Relaxed structures from a DFT study of the reaction N-SiH2Cl* + H → N-SiHCl* + H2 (hydrogen abstraction by a radical; following N-H* + SiH2Cl2 → N-SiH2Cl* + HCl; the grafted Si is bonded to one NH of the surface) on β-Si3N4(0001) with 6.0 NH2 and 6.0 NH per nm²

They can include metastable forms and reference structures, such as a clean host or a free molecule. Learned potentials proposed many of the starting structures, and made any amorphous part.

A slab (ClH45N69Si46, net moment 1 μB), relaxed in r2SCAN+rVV10 with the first 60 atoms held:
161
Lattice="13.1581 0 0 -6.5791 11.3953 0 0 0 25" pbc="T T F"
H 10.907 0.976 6
H 6.859 1.361 6
H 1.971 1.461 6
H 4.328 4.775 6
H 0.28 5.159 6
H 8.55 5.26 6
H -2.251 8.573 6
H 6.859 8.958 6
H 1.971 9.058 6
H 4.546 1.866 6.36
H -0.657 2.727 6.36
H 9.268 3.005 6.359
H -2.033 5.664 6.36
H 5.922 6.525 6.36
H 2.69 6.803 6.359
H 4.546 9.463 6.36
H -0.657 10.323 6.36
H -3.89 10.602 6.359
N 8.772 0 7.197
Si 10.487 0.212 7.197
Si 7.731 1.378 7.197
Si 1.52 2.207 7.197
N -0.203 2.392 7.197
N 4.609 2.426 7.197
N 8.752 2.779 7.197
N 2.193 3.798 7.197
Si 3.908 4.011 7.197
Si 1.152 5.177 7.197
Si 8.099 6.006 7.197
N -1.97 6.225 7.197
N 6.376 6.19 7.197
N 2.173 6.577 7.197
N -4.386 7.597 7.197
Si -2.672 7.809 7.197
Si 7.731 8.975 7.197
Si 1.52 9.804 7.197
N -0.203 9.989 7.197
N 4.609 10.023 7.197
N -4.406 10.375 7.197
N 4.386 0 8.649
N 10.985 1.02 8.649
N 1.97 1.372 8.649
N 6.782 1.406 8.649
Si 5.059 1.591 8.649
Si -1.152 2.42 8.649
Si 9.251 3.586 8.649
N -2.193 3.798 8.649
N 4.406 4.818 8.649
N 0.203 5.205 8.649
N 8.549 5.171 8.649
Si -1.52 5.39 8.649
Si 5.427 6.218 8.649
Si 2.672 7.384 8.649
N 4.386 7.597 8.649
N -2.173 8.617 8.649
N 1.97 8.969 8.649
N 6.782 9.003 8.649
Si 5.059 9.188 8.649
Si -1.152 10.017 8.649
Si -3.908 11.183 8.649
Si 10.491 0.203 10.103
Si 7.737 1.391 10.103
Si 1.505 2.208 10.102
N -0.22 2.392 10.096
N 4.618 2.414 10.095
N 8.76 2.792 10.094
N 2.192 3.799 10.13
Si 3.914 3.998 10.102
Si 1.158 5.189 10.102
Si 8.086 6.006 10.102
N -1.961 6.212 10.095
N 6.36 6.19 10.095
N 2.182 6.591 10.096
N -4.385 7.596 10.129
Si -2.664 7.797 10.102
Si 7.74 8.985 10.101
Si 1.504 9.804 10.102
N -0.22 9.987 10.095
N 4.616 10.011 10.095
N -4.399 10.389 10.095
N 2.192 11.393 10.132
N 4.383 0.002 11.646
N 10.982 1.007 11.556
N 1.951 1.378 11.556
N 6.797 1.418 11.557
Si 5.078 1.587 11.557
Si -1.165 2.408 11.557
Si 9.245 3.6 11.558
N -2.194 3.799 11.65
N 4.408 4.803 11.556
N 0.215 5.222 11.557
N 8.531 5.175 11.556
Si -1.506 5.386 11.557
Si 5.418 6.205 11.556
Si 2.671 7.4 11.556
N -2.171 8.6 11.557
N 1.948 8.971 11.561
N 6.798 9.009 11.554
Si 5.081 9.185 11.551
Si -1.168 10.007 11.554
Si -3.914 11.2 11.556
N 4.389 7.599 11.653
N -0.158 2.417 12.937
N 4.565 2.454 12.937
N 8.749 2.724 12.937
N 6.423 6.216 12.938
N -2.017 6.254 12.938
N 2.188 6.515 12.944
N -0.162 10.025 12.932
N 4.582 10.069 12.924
N -4.41 10.325 12.938
Si 10.479 0.237 13.027
Si 7.717 1.365 13.03
Si 1.536 2.206 13.022
Si 3.898 4.021 13.017
Si 1.141 5.155 13.02
Si 8.119 6.006 13.022
Si -2.681 7.827 13.023
Si 7.724 8.96 13.019
Si 1.526 9.822 13.013
N 2.193 3.797 13.181
N -4.387 7.597 13.184
N 2.196 11.394 13.192
H 4.165 1.821 13.628
H 9.498 2.692 13.629
H -0.506 3.079 13.63
H -2.428 5.621 13.623
H 2.978 6.403 13.583
H 6.077 6.885 13.623
H -3.656 10.285 13.623
H -0.508 10.689 13.624
H 4.348 9.444 13.687
H 1.78 7.912 14.277
N 10.908 1.128 14.437
N 6.72 1.288 14.427
N 2.099 1.38 14.43
N 4.331 4.936 14.421
N 0.144 5.097 14.428
N 8.679 5.176 14.428
N -2.242 8.729 14.428
N 1.931 8.913 14.439
N 6.729 8.896 14.436
H 1.788 0.431 14.574
H 11.883 1.326 14.605
H 6.065 2.033 14.603
H 8.365 4.228 14.577
H 5.312 5.13 14.561
H -0.523 5.844 14.561
H -1.264 8.928 14.583
H 6.149 9.696 14.648
H 10.426 0.857 15.284
H 7.171 0.96 15.27
H 2.051 1.919 15.283
H 3.893 4.621 15.275
H 0.637 4.887 15.284
H 8.65 5.715 15.282
H -2.695 8.432 15.281
H 7.222 8.591 15.264
Si 2.705 9.29 15.895
H 2.641 8.095 16.786
Cl 1.79 10.843 16.964

A slab (ClH45N69Si46, net moment 1 μB), relaxed in r2SCAN+rVV10 with the first 60 atoms held:
161
Lattice="13.1581 0 0 -6.5791 11.3953 0 0 0 25" pbc="T T F"
H 10.907 0.976 6
H 6.859 1.361 6
H 1.971 1.461 6
H 4.328 4.775 6
H 0.28 5.159 6
H 8.55 5.26 6
H -2.251 8.573 6
H 6.859 8.958 6
H 1.971 9.058 6
H 4.546 1.866 6.36
H -0.657 2.727 6.36
H 9.268 3.005 6.359
H -2.033 5.664 6.36
H 5.922 6.525 6.36
H 2.69 6.803 6.359
H 4.546 9.463 6.36
H -0.657 10.323 6.36
H -3.89 10.602 6.359
N 8.772 0 7.197
Si 10.487 0.212 7.197
Si 7.731 1.378 7.197
Si 1.52 2.207 7.197
N -0.203 2.392 7.197
N 4.609 2.426 7.197
N 8.752 2.779 7.197
N 2.193 3.798 7.197
Si 3.908 4.011 7.197
Si 1.152 5.177 7.197
Si 8.099 6.006 7.197
N -1.97 6.225 7.197
N 6.376 6.19 7.197
N 2.173 6.577 7.197
N -4.386 7.597 7.197
Si -2.672 7.809 7.197
Si 7.731 8.975 7.197
Si 1.52 9.804 7.197
N -0.203 9.989 7.197
N 4.609 10.023 7.197
N -4.406 10.375 7.197
N 4.386 0 8.649
N 10.985 1.02 8.649
N 1.97 1.372 8.649
N 6.782 1.406 8.649
Si 5.059 1.591 8.649
Si -1.152 2.42 8.649
Si 9.251 3.586 8.649
N -2.193 3.798 8.649
N 4.406 4.818 8.649
N 0.203 5.205 8.649
N 8.549 5.171 8.649
Si -1.52 5.39 8.649
Si 5.427 6.218 8.649
Si 2.672 7.384 8.649
N 4.386 7.597 8.649
N -2.173 8.617 8.649
N 1.97 8.969 8.649
N 6.782 9.003 8.649
Si 5.059 9.188 8.649
Si -1.152 10.017 8.649
Si -3.908 11.183 8.649
N 8.772 0 10.135
Si 10.493 0.202 10.103
Si 7.737 1.392 10.104
Si 1.506 2.208 10.102
N -0.22 2.392 10.095
N 4.62 2.414 10.096
N 8.76 2.792 10.095
N 2.193 3.799 10.13
Si 3.914 3.998 10.103
Si 1.158 5.188 10.102
Si 8.086 6.006 10.103
N -1.962 6.212 10.095
N 6.36 6.191 10.094
N 2.182 6.59 10.095
N -4.386 7.597 10.131
Si -2.665 7.797 10.102
Si 7.739 8.987 10.102
Si 1.505 9.805 10.098
N -0.219 9.989 10.094
N 4.616 10.01 10.096
N -4.399 10.39 10.095
N 4.384 0.002 11.648
N 10.988 1.003 11.558
N 1.952 1.378 11.556
N 6.798 1.417 11.56
Si 5.077 1.588 11.559
Si -1.163 2.41 11.557
Si 9.245 3.602 11.558
N -2.194 3.799 11.65
N 4.41 4.802 11.556
N 0.216 5.222 11.557
N 8.531 5.176 11.557
Si -1.505 5.387 11.557
Si 5.419 6.205 11.557
Si 2.672 7.398 11.554
N -2.17 8.601 11.556
N 1.952 8.971 11.553
N 6.796 9.016 11.556
Si 5.078 9.185 11.554
Si -1.168 10.007 11.552
Si -3.914 11.201 11.557
N 4.389 7.598 11.651
N -0.154 2.426 12.936
N 4.569 2.455 12.94
N 8.751 2.725 12.939
N 6.424 6.218 12.938
N -2.018 6.254 12.937
N 2.186 6.519 12.942
N -0.158 10.024 12.929
N 4.564 10.057 12.933
N -4.407 10.325 12.938
Si 10.481 0.236 13.027
Si 7.719 1.367 13.032
Si 1.54 2.21 13.021
Si 3.901 4.025 13.021
Si 1.143 5.158 13.021
Si 8.118 6.007 13.022
Si -2.682 7.827 13.022
Si 7.724 8.961 13.022
Si 1.53 9.818 13
N 2.196 3.8 13.18
N -4.387 7.599 13.184
N 2.195 11.394 13.206
H 4.16 1.823 13.628
H 9.502 2.69 13.627
H -0.494 3.1 13.621
H -2.429 5.621 13.624
H 2.968 6.424 13.593
H 6.078 6.887 13.624
H -3.654 10.285 13.624
H -0.503 10.69 13.62
H 4.243 9.419 13.655
H 1.773 7.928 14.323
N 10.923 1.147 14.422
N 6.724 1.286 14.435
N 2.101 1.382 14.428
N 4.33 4.939 14.421
N 0.146 5.099 14.429
N 8.679 5.177 14.428
N -2.241 8.73 14.427
N 1.99 8.923 14.414
N 6.724 8.897 14.432
H 1.789 0.433 14.573
H 11.9 1.364 14.55
H 6.06 2.026 14.608
H 8.362 4.231 14.577
H 5.306 5.144 14.579
H -0.521 5.847 14.554
H -1.262 8.929 14.574
H 6.108 9.677 14.608
H 10.492 0.845 15.284
H 7.177 0.971 15.281
H 2.056 1.921 15.281
H 3.862 4.672 15.275
H 0.649 4.917 15.286
H 8.643 5.717 15.282
H -2.684 8.424 15.282
H 7.214 8.63 15.275
Si 2.211 9.539 15.981
H 3.546 10.202 16.147
Cl 2.234 7.914 17.278

A slab (ClH45N69Si46, net moment 1 μB), relaxed in r2SCAN+rVV10 with the first 60 atoms held:
161
Lattice="13.1581 0 0 -6.5791 11.3953 0 0 0 25" pbc="T T F"
H 10.907 0.976 6
H 6.859 1.361 6
H 1.971 1.461 6
H 4.328 4.775 6
H 0.28 5.159 6
H 8.55 5.26 6
H -2.251 8.573 6
H 6.859 8.958 6
H 1.971 9.058 6
H 4.546 1.866 6.36
H -0.657 2.727 6.36
H 9.268 3.005 6.359
H -2.033 5.664 6.36
H 5.922 6.525 6.36
H 2.69 6.803 6.359
H 4.546 9.463 6.36
H -0.657 10.323 6.36
H -3.89 10.602 6.359
N 8.772 0 7.197
Si 10.487 0.212 7.197
Si 7.731 1.378 7.197
Si 1.52 2.207 7.197
N -0.203 2.392 7.197
N 4.609 2.426 7.197
N 8.752 2.779 7.197
N 2.193 3.798 7.197
Si 3.908 4.011 7.197
Si 1.152 5.177 7.197
Si 8.099 6.006 7.197
N -1.97 6.225 7.197
N 6.376 6.19 7.197
N 2.173 6.577 7.197
N -4.386 7.597 7.197
Si -2.672 7.809 7.197
Si 7.731 8.975 7.197
Si 1.52 9.804 7.197
N -0.203 9.989 7.197
N 4.609 10.023 7.197
N -4.406 10.375 7.197
N 4.386 0 8.649
N 10.985 1.02 8.649
N 1.97 1.372 8.649
N 6.782 1.406 8.649
Si 5.059 1.591 8.649
Si -1.152 2.42 8.649
Si 9.251 3.586 8.649
N -2.193 3.798 8.649
N 4.406 4.818 8.649
N 0.203 5.205 8.649
N 8.549 5.171 8.649
Si -1.52 5.39 8.649
Si 5.427 6.218 8.649
Si 2.672 7.384 8.649
N 4.386 7.597 8.649
N -2.173 8.617 8.649
N 1.97 8.969 8.649
N 6.782 9.003 8.649
Si 5.059 9.188 8.649
Si -1.152 10.017 8.649
Si -3.908 11.183 8.649
Si 10.491 0.202 10.102
Si 7.737 1.391 10.103
Si 1.505 2.208 10.102
N -0.22 2.392 10.095
N 4.619 2.414 10.096
N 8.76 2.792 10.095
N 2.192 3.799 10.132
Si 3.914 3.998 10.102
Si 1.158 5.189 10.102
Si 8.086 6.006 10.102
N -1.961 6.212 10.095
N 6.36 6.19 10.095
N 2.182 6.591 10.096
N -4.385 7.596 10.13
Si -2.665 7.797 10.102
Si 7.74 8.986 10.101
Si 1.504 9.804 10.102
N -0.22 9.987 10.095
N 4.616 10.011 10.095
N -4.399 10.389 10.095
N 2.192 11.393 10.134
N 4.384 0.002 11.648
N 10.983 1.007 11.555
N 1.951 1.378 11.556
N 6.797 1.417 11.557
Si 5.078 1.587 11.557
Si -1.165 2.409 11.557
Si 9.245 3.601 11.558
N 4.408 4.804 11.556
N 0.215 5.223 11.557
N 8.531 5.175 11.557
Si -1.506 5.386 11.557
Si 5.418 6.206 11.556
Si 2.671 7.4 11.555
N -2.171 8.6 11.557
N 1.948 8.971 11.561
N 6.798 9.01 11.554
Si 5.081 9.185 11.55
Si -1.169 10.007 11.554
Si -3.914 11.201 11.556
N -2.194 3.799 11.651
N 4.388 7.599 11.655
N -0.158 2.417 12.937
N 4.567 2.454 12.938
N 8.75 2.724 12.938
N 6.423 6.217 12.938
N -2.017 6.253 12.938
N 2.187 6.516 12.945
N -0.163 10.024 12.934
N 4.58 10.068 12.923
N -4.409 10.325 12.938
Si 10.478 0.238 13.026
Si 7.717 1.366 13.03
Si 1.536 2.207 13.022
Si 3.898 4.021 13.017
Si 1.141 5.154 13.02
Si 8.119 6.006 13.021
Si -2.681 7.826 13.023
Si 7.725 8.96 13.019
Si 1.526 9.823 13.012
N 2.193 3.798 13.182
N -4.387 7.597 13.185
N 2.196 11.394 13.193
H 4.166 1.821 13.629
H 9.5 2.69 13.628
H -0.505 3.08 13.629
H -2.43 5.62 13.623
H 2.98 6.399 13.58
H 6.079 6.89 13.621
H -3.654 10.284 13.623
H -0.509 10.689 13.625
H 4.332 9.441 13.681
H 1.789 7.909 14.263
N 10.909 1.128 14.436
N 6.722 1.286 14.428
N 2.098 1.38 14.43
N 4.33 4.937 14.42
N 0.144 5.098 14.427
N 8.678 5.175 14.428
N -2.244 8.728 14.429
N 1.932 8.911 14.435
N 6.728 8.896 14.434
H 1.788 0.429 14.57
H 11.884 1.328 14.6
H 6.067 2.031 14.608
H 8.365 4.227 14.575
H 5.311 5.134 14.56
H -0.524 5.844 14.557
H -1.266 8.924 14.588
H 6.135 9.688 14.636
H 10.427 0.858 15.283
H 7.175 0.957 15.27
H 2.045 1.916 15.284
H 3.892 4.624 15.275
H 0.638 4.893 15.285
H 8.648 5.713 15.282
H -2.702 8.433 15.279
H 7.215 8.595 15.266
Si 2.725 9.278 15.884
H 2.665 8.083 16.773
Cl 1.835 10.839 16.96

A slab (ClH45N69Si46, net moment 1 μB), relaxed in r2SCAN+rVV10 with the first 60 atoms held:
161
Lattice="13.1581 0 0 -6.5791 11.3953 0 0 0 25" pbc="T T F"
H 10.907 0.976 6
H 6.859 1.361 6
H 1.971 1.461 6
H 4.328 4.775 6
H 0.28 5.159 6
H 8.55 5.26 6
H -2.251 8.573 6
H 6.859 8.958 6
H 1.971 9.058 6
H 4.546 1.866 6.36
H -0.657 2.727 6.36
H 9.268 3.005 6.359
H -2.033 5.664 6.36
H 5.922 6.525 6.36
H 2.69 6.803 6.359
H 4.546 9.463 6.36
H -0.657 10.323 6.36
H -3.89 10.602 6.359
N 8.772 0 7.197
Si 10.487 0.212 7.197
Si 7.731 1.378 7.197
Si 1.52 2.207 7.197
N -0.203 2.392 7.197
N 4.609 2.426 7.197
N 8.752 2.779 7.197
N 2.193 3.798 7.197
Si 3.908 4.011 7.197
Si 1.152 5.177 7.197
Si 8.099 6.006 7.197
N -1.97 6.225 7.197
N 6.376 6.19 7.197
N 2.173 6.577 7.197
N -4.386 7.597 7.197
Si -2.672 7.809 7.197
Si 7.731 8.975 7.197
Si 1.52 9.804 7.197
N -0.203 9.989 7.197
N 4.609 10.023 7.197
N -4.406 10.375 7.197
N 4.386 0 8.649
N 10.985 1.02 8.649
N 1.97 1.372 8.649
N 6.782 1.406 8.649
Si 5.059 1.591 8.649
Si -1.152 2.42 8.649
Si 9.251 3.586 8.649
N -2.193 3.798 8.649
N 4.406 4.818 8.649
N 0.203 5.205 8.649
N 8.549 5.171 8.649
Si -1.52 5.39 8.649
Si 5.427 6.218 8.649
Si 2.672 7.384 8.649
N 4.386 7.597 8.649
N -2.173 8.617 8.649
N 1.97 8.969 8.649
N 6.782 9.003 8.649
Si 5.059 9.188 8.649
Si -1.152 10.017 8.649
Si -3.908 11.183 8.649
Si 10.492 0.202 10.103
Si 7.738 1.391 10.104
Si 1.505 2.207 10.103
N -0.22 2.391 10.096
N 4.618 2.414 10.095
N 8.761 2.792 10.094
N 2.192 3.799 10.131
Si 3.914 3.998 10.101
Si 1.158 5.188 10.102
Si 8.086 6.006 10.102
N -1.961 6.212 10.095
N 6.361 6.19 10.094
N 2.182 6.59 10.095
N -4.386 7.597 10.13
Si -2.665 7.798 10.103
Si 7.739 8.987 10.101
Si 1.504 9.804 10.101
N -0.22 9.988 10.095
N 4.616 10.01 10.095
N -4.399 10.39 10.095
N 2.192 11.393 10.134
N 4.384 0.002 11.646
N 10.985 1.003 11.559
N 1.95 1.377 11.557
N 6.797 1.42 11.558
Si 5.078 1.587 11.557
Si -1.165 2.408 11.558
Si 9.246 3.602 11.557
N -2.193 3.8 11.649
N 4.409 4.803 11.555
N 0.216 5.225 11.558
N 8.532 5.175 11.556
Si -1.506 5.387 11.558
Si 5.419 6.205 11.556
Si 2.672 7.398 11.552
N -2.17 8.6 11.557
N 1.947 8.968 11.558
N 6.796 9.015 11.555
Si 5.079 9.185 11.552
Si -1.168 10.007 11.555
Si -3.914 11.201 11.556
N 4.389 7.598 11.65
N -0.158 2.42 12.938
N 4.562 2.453 12.935
N 8.753 2.724 12.936
N 6.424 6.218 12.937
N -2.017 6.254 12.938
N 2.196 6.514 12.945
N -0.163 10.025 12.935
N 4.564 10.057 12.93
N -4.407 10.324 12.938
Si 10.475 0.234 13.028
Si 7.716 1.369 13.032
Si 1.536 2.208 13.022
Si 3.898 4.021 13.016
Si 1.142 5.157 13.021
Si 8.12 6.007 13.022
Si -2.68 7.827 13.025
Si 7.724 8.961 13.02
Si 1.526 9.819 13.008
N 8.768 -0.001 13.198
N 2.193 3.799 13.181
N -4.386 7.598 13.185
H 4.161 1.82 13.625
H 9.498 2.694 13.631
H -0.504 3.086 13.628
H -2.427 5.621 13.625
H 2.996 6.383 13.569
H 6.081 6.892 13.621
H 4.241 9.42 13.65
H -3.651 10.281 13.621
H -0.509 10.691 13.625
H 1.888 7.898 14.236
N 10.914 1.125 14.437
N 6.716 1.306 14.424
N 2.099 1.381 14.429
N 4.331 4.937 14.418
N 0.145 5.103 14.428
N 8.678 5.176 14.428
N -2.244 8.73 14.43
N 1.983 8.905 14.411
N 6.723 8.898 14.432
H 1.793 0.429 14.571
H 11.892 1.326 14.582
H 6.055 2.047 14.594
H 8.362 4.229 14.578
H 5.311 5.138 14.557
H -0.519 5.852 14.56
H -1.27 8.938 14.593
H 6.113 9.684 14.602
H 10.469 0.803 15.286
H 7.124 0.946 15.274
H 2.053 1.917 15.284
H 3.892 4.63 15.274
H 0.64 4.897 15.285
H 8.648 5.716 15.281
H -2.703 8.44 15.283
H 7.228 8.648 15.272
Si 2.352 9.389 15.986
H 2.648 8.181 16.808
Cl 0.766 10.347 16.966

A slab (ClH45N69Si46, net moment 1 μB), relaxed in r2SCAN+rVV10 with the first 60 atoms held:
161
Lattice="13.1581 0 0 -6.5791 11.3953 0 0 0 25" pbc="T T F"
H 10.907 0.976 6
H 6.859 1.361 6
H 1.971 1.461 6
H 4.328 4.775 6
H 0.28 5.159 6
H 8.55 5.26 6
H -2.251 8.573 6
H 6.859 8.958 6
H 1.971 9.058 6
H 4.546 1.866 6.36
H -0.657 2.727 6.36
H 9.268 3.005 6.359
H -2.033 5.664 6.36
H 5.922 6.525 6.36
H 2.69 6.803 6.359
H 4.546 9.463 6.36
H -0.657 10.323 6.36
H -3.89 10.602 6.359
N 8.772 0 7.197
Si 10.487 0.212 7.197
Si 7.731 1.378 7.197
Si 1.52 2.207 7.197
N -0.203 2.392 7.197
N 4.609 2.426 7.197
N 8.752 2.779 7.197
N 2.193 3.798 7.197
Si 3.908 4.011 7.197
Si 1.152 5.177 7.197
Si 8.099 6.006 7.197
N -1.97 6.225 7.197
N 6.376 6.19 7.197
N 2.173 6.577 7.197
N -4.386 7.597 7.197
Si -2.672 7.809 7.197
Si 7.731 8.975 7.197
Si 1.52 9.804 7.197
N -0.203 9.989 7.197
N 4.609 10.023 7.197
N -4.406 10.375 7.197
N 4.386 0 8.649
N 10.985 1.02 8.649
N 1.97 1.372 8.649
N 6.782 1.406 8.649
Si 5.059 1.591 8.649
Si -1.152 2.42 8.649
Si 9.251 3.586 8.649
N -2.193 3.798 8.649
N 4.406 4.818 8.649
N 0.203 5.205 8.649
N 8.549 5.171 8.649
Si -1.52 5.39 8.649
Si 5.427 6.218 8.649
Si 2.672 7.384 8.649
N 4.386 7.597 8.649
N -2.173 8.617 8.649
N 1.97 8.969 8.649
N 6.782 9.003 8.649
Si 5.059 9.188 8.649
Si -1.152 10.017 8.649
Si -3.908 11.183 8.649
Si 10.492 0.201 10.103
Si 7.738 1.391 10.103
Si 1.505 2.208 10.103
N -0.22 2.392 10.096
N 4.617 2.413 10.095
N 8.761 2.792 10.095
N 2.192 3.799 10.131
Si 3.914 3.998 10.102
Si 1.158 5.188 10.103
Si 8.086 6.007 10.102
N -1.961 6.212 10.095
N 6.361 6.19 10.094
N 2.182 6.59 10.095
N -4.386 7.597 10.129
Si -2.665 7.798 10.103
Si 7.739 8.987 10.101
Si 1.505 9.804 10.101
N -0.219 9.988 10.095
N 4.616 10.01 10.095
N -4.4 10.39 10.095
N 2.192 11.394 10.132
N 4.383 0.002 11.645
N 10.989 1.002 11.557
N 1.95 1.378 11.557
N 6.795 1.421 11.557
Si 5.076 1.587 11.557
Si -1.164 2.409 11.558
Si 9.246 3.603 11.557
N -2.193 3.799 11.65
N 4.41 4.801 11.556
N 0.217 5.224 11.559
N 8.532 5.176 11.556
Si -1.505 5.387 11.558
Si 5.42 6.204 11.556
Si 2.673 7.398 11.553
N 4.389 7.597 11.65
N -2.17 8.601 11.556
N 1.949 8.969 11.559
N 6.796 9.016 11.556
Si 5.079 9.184 11.554
Si -1.169 10.007 11.553
Si -3.915 11.2 11.556
N -0.158 2.42 12.94
N 4.566 2.451 12.94
N 8.75 2.728 12.938
N 6.424 6.217 12.937
N -2.015 6.255 12.938
N 2.195 6.516 12.945
N -0.162 10.027 12.931
N 4.561 10.053 12.932
N -4.407 10.324 12.938
Si 10.476 0.232 13.023
Si 7.718 1.369 13.025
Si 1.537 2.208 13.022
Si 3.9 4.02 13.018
Si 1.143 5.158 13.022
Si 8.12 6.008 13.022
Si -2.68 7.828 13.025
Si 7.725 8.961 13.02
Si 1.527 9.826 13.006
N 8.771 0.004 13.181
N 2.194 3.799 13.181
N -4.386 7.599 13.182
H 4.155 1.818 13.625
H 9.498 2.695 13.628
H -0.503 3.088 13.628
H -2.417 5.624 13.629
H 2.992 6.392 13.575
H 6.082 6.891 13.621
H -3.65 10.28 13.621
H -0.515 10.683 13.627
H 4.23 9.417 13.65
H 1.857 7.915 14.234
N 10.911 1.121 14.434
N 6.727 1.287 14.433
N 2.101 1.381 14.428
N 4.332 4.936 14.419
N 0.148 5.104 14.431
N 8.679 5.179 14.429
N -2.246 8.729 14.43
N 1.972 8.918 14.422
N 6.724 8.895 14.43
H 1.798 0.428 14.568
H 11.886 1.329 14.591
H 6.062 2.027 14.601
H 8.36 4.233 14.581
H 5.311 5.14 14.561
H -0.505 5.862 14.571
H -1.268 8.907 14.606
H 6.106 9.676 14.599
H 10.442 0.839 15.283
H 7.199 1.003 15.279
H 2.053 1.915 15.284
H 3.889 4.634 15.276
H 0.648 4.897 15.285
H 8.653 5.721 15.281
H -2.707 8.431 15.279
H 7.218 8.639 15.274
Si 2.072 9.37 16.048
H 2.155 10.854 16.162
Cl 0.378 8.808 17.138
